Relaxed surfaces of Pt8Se8As3Ge5 (P1)

Miller indices refer to the conventional cell with roughly a = 6.1 Å, b = 6.1 Å, c = 12.2 Å, alpha = 90.0°, beta = 90.0°, gamma = 90.0°. A slab's termination, or an adsorbate's site, needn't be the most stable one. Unless it was free, the lattice is the bulk crystal's, which may come from another functional.

A (001) slab (3 As, 5 Ge, 8 Pt and 8 Se atoms), relaxed in r2SCAN with the first 16 atoms held:
24
Lattice="6.0943 0 0 0.0248 6.0961 0 0 0 24.7767" pbc="T T F"
Se 2.087 3.847 5.886
Ge 5.071 5.298 5.95
Pt 2.885 0.043 6.636
Pt 5.905 3.146 6.712
Se 0.542 0.706 7.206
As 3.591 2.36 7.193
Ge 0.714 3.756 8.904
Se 3.78 5.372 8.888
Pt 2.986 2.99 9.555
Pt 0.07 6.036 9.67
Ge 2.323 0.712 10.32
Se 5.372 2.328 10.323
Se 2.337 3.738 11.917
As 5.398 5.369 11.943
Pt 3.084 0.033 12.6
Pt 6.047 3.076 12.707
Se 0.719 0.723 13.34
Ge 3.783 2.294 13.333
Ge 0.617 3.711 15.084
Se 3.679 5.333 15.129
Pt 2.915 2.887 15.542
Pt 6.061 6.055 15.602
As 2.111 0.731 16.399
Se 5.234 2.241 16.421

A (001) slab (3 As, 5 Ge, 8 Pt and 8 Se atoms), relaxed in r2SCAN with the first 16 atoms held:
24
Lattice="6.0943 0 0 0.0248 6.0961 0 0 0 24.7767" pbc="T T F"
Se 5.226 2.241 5.841
As 2.102 0.729 5.862
Pt 2.902 2.889 6.714
Pt 6.051 6.051 6.659
Se 3.671 5.334 7.136
Ge 0.605 3.706 7.188
Se 0.718 0.704 8.915
Ge 3.764 2.304 8.913
Pt 6.047 3.076 9.57
Pt 3.084 0.033 9.677
As 5.398 5.369 10.333
Se 2.337 3.738 10.36
Ge 2.323 0.712 11.956
Se 5.372 2.328 11.953
Pt 0.07 6.036 12.607
Pt 2.986 2.99 12.722
Ge 0.723 3.769 13.316
Se 3.775 5.351 13.344
Se 0.555 0.708 15.055
As 3.605 2.356 15.072
Pt 5.926 3.148 15.529
Pt 2.899 0.037 15.611
Ge 5.083 5.292 16.296
Se 2.096 3.849 16.367

A (001) slab with H added as an adsorbate (3 As, 5 Ge, 1 H, 8 Pt and 8 Se atoms), relaxed in r2SCAN with the first 16 atoms held:
25
Lattice="6.0943 0 0 0.0248 6.0961 0 0 0 24.7767" pbc="T T F"
Se 2.087 3.847 5.886
Ge 5.071 5.298 5.95
Pt 2.885 0.043 6.636
Pt 5.905 3.146 6.712
Se 0.542 0.706 7.206
As 3.591 2.36 7.193
Ge 0.714 3.756 8.904
Se 3.78 5.372 8.888
Pt 2.986 2.99 9.555
Pt 0.07 6.036 9.67
Ge 2.323 0.712 10.32
Se 5.372 2.328 10.323
Se 2.337 3.738 11.917
As 5.398 5.369 11.943
Pt 3.084 0.033 12.6
Pt 6.047 3.076 12.707
Se 0.698 0.721 13.323
Ge 3.788 2.296 13.326
Ge 0.694 3.687 15.072
Se 3.733 5.342 15.077
Pt 2.992 2.897 15.549
Pt 0.091 6.042 15.65
Se 5.323 2.278 16.443
As 2.265 0.721 16.452
H 5.93 5.471 17.082

A (001) slab with H added as an adsorbate (3 As, 5 Ge, 1 H, 8 Pt and 8 Se atoms), relaxed in r2SCAN with the first 16 atoms held:
25
Lattice="6.0943 0 0 0.0248 6.0961 0 0 0 24.7767" pbc="T T F"
Se 5.226 2.241 5.841
As 2.102 0.729 5.862
Pt 2.902 2.889 6.714
Pt 6.051 6.051 6.659
Se 3.671 5.334 7.136
Ge 0.605 3.706 7.188
Se 0.718 0.704 8.915
Ge 3.764 2.304 8.913
Pt 6.047 3.076 9.57
Pt 3.084 0.033 9.677
As 5.398 5.369 10.333
Se 2.337 3.738 10.36
Ge 2.323 0.712 11.956
Se 5.372 2.328 11.953
Pt 0.07 6.036 12.607
Pt 2.986 2.99 12.722
Ge 0.731 3.77 13.314
Se 3.756 5.362 13.343
Se 0.635 0.654 15.008
As 3.719 2.349 15.045
Pt 6.033 3.134 15.527
Pt 3.071 0.001 15.666
Se 2.237 3.782 16.38
Ge 5.297 5.284 16.443
H 2.769 0.499 17.122

A (001) slab with H added as an adsorbate (3 As, 5 Ge, 1 H, 8 Pt and 8 Se atoms), relaxed in r2SCAN with the first 16 atoms held:
25
Lattice="6.0943 0 0 0.0248 6.0961 0 0 0 24.7767" pbc="T T F"
Se 5.226 2.241 5.841
As 2.102 0.729 5.862
Pt 2.902 2.889 6.714
Pt 6.051 6.051 6.659
Se 3.671 5.334 7.136
Ge 0.605 3.706 7.188
Se 0.718 0.704 8.915
Ge 3.764 2.304 8.913
Pt 6.047 3.076 9.57
Pt 3.084 0.033 9.677
As 5.398 5.369 10.333
Se 2.337 3.738 10.36
Ge 2.323 0.712 11.956
Se 5.372 2.328 11.953
Pt 0.07 6.036 12.607
Pt 2.986 2.99 12.722
Ge 0.736 3.776 13.305
Se 3.776 5.351 13.307
Se 0.559 0.758 15.031
As 3.592 2.379 15.116
Pt 5.918 3.181 15.541
Pt 2.878 0.075 15.645
Ge 5.108 5.394 16.291
Se 2.084 3.905 16.389
H 5.596 5.692 17.731

A (001) slab with S added as an adsorbate (3 As, 5 Ge, 8 Pt, 1 S and 8 Se atoms), relaxed in r2SCAN with the first 16 atoms held:
25
Lattice="6.0943 0 0 0.0248 6.0961 0 0 0 24.7767" pbc="T T F"
Se 5.226 2.241 5.841
As 2.102 0.729 5.862
Pt 2.902 2.889 6.714
Pt 6.051 6.051 6.659
Se 3.671 5.334 7.136
Ge 0.605 3.706 7.188
Se 0.718 0.704 8.915
Ge 3.764 2.304 8.913
Pt 6.047 3.076 9.57
Pt 3.084 0.033 9.677
As 5.398 5.369 10.333
Se 2.337 3.738 10.36
Ge 2.323 0.712 11.956
Se 5.372 2.328 11.953
Pt 0.07 6.036 12.607
Pt 2.986 2.99 12.722
Ge 0.733 3.765 13.311
Se 3.73 5.36 13.339
Se 0.647 0.719 15.046
As 3.677 2.325 15.051
Pt 6.018 3.065 15.588
Pt 3.064 6.086 15.633
Ge 5.274 5.26 16.281
Se 2.206 3.739 16.428
S 4.158 0.186 17.835

A (001) slab (3 As, 5 Ge, 8 Pt and 8 Se atoms), relaxed in HSE06+D4 with the first 16 atoms held:
24
Lattice="6.0943 0 0 0.0248 6.0961 0 0 0 24.7767" pbc="T T F"
Se 2.087 3.847 5.886
Ge 5.071 5.298 5.95
Pt 2.885 0.043 6.636
Pt 5.905 3.146 6.712
Se 0.542 0.706 7.206
As 3.591 2.36 7.193
Ge 0.714 3.756 8.904
Se 3.78 5.372 8.888
Pt 2.986 2.99 9.555
Pt 0.07 6.036 9.67
Ge 2.323 0.712 10.32
Se 5.372 2.328 10.323
Se 2.337 3.738 11.917
As 5.398 5.369 11.943
Pt 3.084 0.033 12.6
Pt 6.047 3.076 12.707
Se 0.721 0.736 13.3
Ge 3.793 2.29 13.294
Ge 0.591 3.72 15.047
Se 3.647 5.334 15.057
Pt 2.89 2.895 15.47
Pt 6.009 6.05 15.536
As 2.068 0.736 16.293
Se 5.184 2.216 16.307

A (001) slab with H added as an adsorbate (3 As, 5 Ge, 1 H, 8 Pt and 8 Se atoms), relaxed in HSE06+D4 with the first 16 atoms held:
25
Lattice="6.0943 0 0 0.0248 6.0961 0 0 0 24.7767" pbc="T T F"
Se 2.087 3.847 5.886
Ge 5.071 5.298 5.95
Pt 2.885 0.043 6.636
Pt 5.905 3.146 6.712
Se 0.542 0.706 7.206
As 3.591 2.36 7.193
Ge 0.714 3.756 8.904
Se 3.78 5.372 8.888
Pt 2.986 2.99 9.555
Pt 0.07 6.036 9.67
Ge 2.323 0.712 10.32
Se 5.372 2.328 10.323
Se 2.337 3.738 11.917
As 5.398 5.369 11.943
Pt 3.084 0.033 12.6
Pt 6.047 3.076 12.707
Se 0.703 0.732 13.275
Ge 3.795 2.293 13.282
Ge 0.697 3.706 15.025
Se 3.737 5.351 15.015
Pt 2.997 2.923 15.486
Pt 0.08 6.06 15.568
Se 5.31 2.274 16.339
As 2.257 0.741 16.352
H 5.933 5.494 17.002

A (001) slab (3 As, 5 Ge, 8 Pt and 8 Se atoms), relaxed in HSE06+D4 with the first 16 atoms held:
24
Lattice="6.0943 0 0 0.0248 6.0961 0 0 0 24.7767" pbc="T T F"
Se 5.226 2.241 5.841
As 2.102 0.729 5.862
Pt 2.902 2.889 6.714
Pt 6.051 6.051 6.659
Se 3.671 5.334 7.136
Ge 0.605 3.706 7.188
Se 0.718 0.704 8.915
Ge 3.764 2.304 8.913
Pt 6.047 3.076 9.57
Pt 3.084 0.033 9.677
As 5.398 5.369 10.333
Se 2.337 3.738 10.36
Ge 2.323 0.712 11.956
Se 5.372 2.328 11.953
Pt 0.07 6.036 12.607
Pt 2.986 2.99 12.722
Ge 0.731 3.772 13.276
Se 3.787 5.329 13.296
Se 0.527 0.716 15
As 3.565 2.343 15.028
Pt 5.89 3.12 15.466
Pt 2.836 0.038 15.552
Ge 5.028 5.267 16.15
Se 2.045 3.85 16.267

A (001) slab with S added as an adsorbate (3 As, 5 Ge, 8 Pt, 1 S and 8 Se atoms), relaxed in HSE06+D4 with the first 16 atoms held:
25
Lattice="6.0943 0 0 0.0248 6.0961 0 0 0 24.7767" pbc="T T F"
Se 5.226 2.241 5.841
As 2.102 0.729 5.862
Pt 2.902 2.889 6.714
Pt 6.051 6.051 6.659
Se 3.671 5.334 7.136
Ge 0.605 3.706 7.188
Se 0.718 0.704 8.915
Ge 3.764 2.304 8.913
Pt 6.047 3.076 9.57
Pt 3.084 0.033 9.677
As 5.398 5.369 10.333
Se 2.337 3.738 10.36
Ge 2.323 0.712 11.956
Se 5.372 2.328 11.953
Pt 0.07 6.036 12.607
Pt 2.986 2.99 12.722
Ge 0.741 3.769 13.269
Se 3.742 5.343 13.292
Se 0.627 0.714 14.983
As 3.653 2.308 15.004
Pt 5.994 3.046 15.522
Pt 3.027 6.075 15.553
Ge 5.249 5.248 16.176
Se 2.174 3.744 16.326
S 4.128 0.161 17.727
